Relaxed structures: P63/mmc La(0001) on P63/mmc Mg(0001)

9 cells of La(0001) on 13 of Mg(0001), with [2-1-10] along [7-5-20]; the film is strained by +0.7% and +0.7% in the plane and −0.7% along its normal. The learned potential PET-MAD placed the film on the substrate, for up to three pairs of terminations. DFT then relaxed up to 6 Å on each side of the interface, with the rest of the substrate held and the rest of the film rigid, and the same atoms of each slab alone.

The interface (La36Mg65), relaxed in r2SCAN+rVV10:
101
Lattice="-3.1418 10.8834 0 -7.8544 -8.1625 0 0 0 35.84" pbc="T T F"
Mg -7.854 -4.534 7.012
Mg -4.713 -4.534 7.012
Mg -9.425 -1.814 7.012
Mg -6.283 -1.814 7.012
Mg -3.142 -1.814 7.012
Mg -7.854 0.907 7.012
Mg -4.713 0.907 7.012
Mg -1.571 0.907 7.012
Mg -9.425 3.628 7.012
Mg -6.283 3.628 7.012
Mg -3.142 3.628 7.012
Mg -4.713 6.349 7.012
Mg -3.142 9.07 7.012
Mg -7.853 -6.35 9.629
Mg -6.282 -3.629 9.629
Mg -7.853 -0.908 9.629
Mg -4.711 -0.908 9.629
Mg -1.57 -0.908 9.629
Mg -9.424 1.813 9.629
Mg -6.282 1.813 9.629
Mg -3.14 1.813 9.629
Mg -7.853 4.534 9.629
Mg -4.711 4.534 9.629
Mg -1.57 4.534 9.629
Mg -6.282 7.254 9.629
Mg -3.14 7.254 9.629
Mg -7.854 -4.535 12.226
Mg -4.713 -4.535 12.226
Mg -9.425 -1.814 12.226
Mg -6.284 -1.814 12.226
Mg -3.142 -1.814 12.226
Mg -7.854 0.907 12.226
Mg -4.713 0.907 12.226
Mg -1.571 0.907 12.226
Mg -9.425 3.628 12.226
Mg -6.284 3.628 12.226
Mg -3.142 3.628 12.226
Mg -4.713 6.349 12.226
Mg -3.142 9.069 12.226
Mg -6.258 -3.672 14.737
Mg -7.868 -0.939 14.728
Mg -4.687 -0.88 14.706
Mg -7.848 -6.376 14.837
Mg -1.547 -0.89 14.821
Mg -9.44 1.808 14.812
Mg -6.335 1.825 14.794
Mg -3.157 1.806 14.841
Mg -7.863 4.55 14.864
Mg -4.718 4.526 14.893
Mg -1.555 4.466 14.852
Mg -3.105 7.229 14.869
Mg -6.246 7.287 14.853
Mg -6.196 -1.839 17.073
Mg -7.963 0.704 17.343
Mg -4.891 0.94 17.308
Mg -7.607 -4.597 17.448
Mg -9.286 -2.033 17.43
Mg -3.161 -1.614 17.382
Mg -4.537 -4.429 17.476
Mg -1.574 0.998 17.496
Mg -9.381 3.523 17.526
Mg -6.338 3.618 17.512
Mg -3.165 3.566 17.532
Mg -4.608 6.348 17.532
Mg -3.192 9.024 17.474
La -6.461 -1.943 20.268
La -3.745 0.853 20.389
La -7.458 1.843 20.43
La -5.9 7.982 20.441
La -5.458 -5.608 20.494
La -0.149 -0.082 20.475
La -1.244 3.573 20.47
La -4.863 4.511 20.526
La -2.281 7.261 20.461
La -4.761 -3.41 23.361
La -8.399 -2.468 23.388
La -2.124 -0.677 23.398
La -5.773 0.241 23.363
La -9.416 1.215 23.427
La -3.15 2.924 23.444
La -4.173 6.623 23.439
La -7.391 -6.1 23.455
La -6.814 3.895 23.462
La -6.947 -4.029 26.459
La -4.329 -1.308 26.459
La -7.995 -0.401 26.459
La -1.711 1.413 26.459
La -5.377 2.32 26.459
La -9.042 3.227 26.459
La -2.758 5.04 26.459
La -6.424 5.947 26.459
La -3.806 8.668 26.459
La -5.398 -5.54 29.209
La -2.78 -2.819 29.209
La -6.445 -1.913 29.209
La -0.161 -0.099 29.209
La -3.827 0.808 29.209
La -7.492 1.715 29.209
La -1.209 3.529 29.209
La -4.874 4.436 29.209
La -2.256 7.157 29.209

The strained slab of P63/mmc La(0001) alone (La36), relaxed in r2SCAN+rVV10:
36
Lattice="-3.1418 10.8834 0 -7.8544 -8.1625 0 0 0 21.6" pbc="T T F"
La -6 -5.666 6.29
La -3.377 -2.931 6.291
La -7.056 -2.026 6.291
La -0.774 -0.215 6.29
La -4.431 0.676 6.291
La -8.088 1.599 6.291
La -1.803 3.418 6.288
La -5.486 4.324 6.284
La -2.858 7.029 6.291
La -8.087 -6.249 9.097
La -5.469 -3.528 9.093
La -9.133 -2.621 9.105
La -2.85 -0.807 9.103
La -6.516 0.101 9.102
La -10.183 1.009 9.09
La -3.898 2.821 9.086
La -7.563 3.728 9.099
La -4.946 6.446 9.098
La -5.99 -5.624 12.294
La -3.372 -2.903 12.294
La -7.037 -1.997 12.294
La -0.754 -0.183 12.294
La -4.419 0.724 12.294
La -8.085 1.631 12.294
La -1.801 3.445 12.294
La -5.466 4.352 12.294
La -2.848 7.073 12.294
La -8.106 -6.229 15.045
La -5.488 -3.508 15.045
La -9.153 -2.601 15.045
La -2.869 -0.787 15.045
La -6.535 0.12 15.045
La -10.2 1.027 15.045
La -3.917 2.841 15.045
La -7.582 3.748 15.045
La -4.964 6.469 15.045
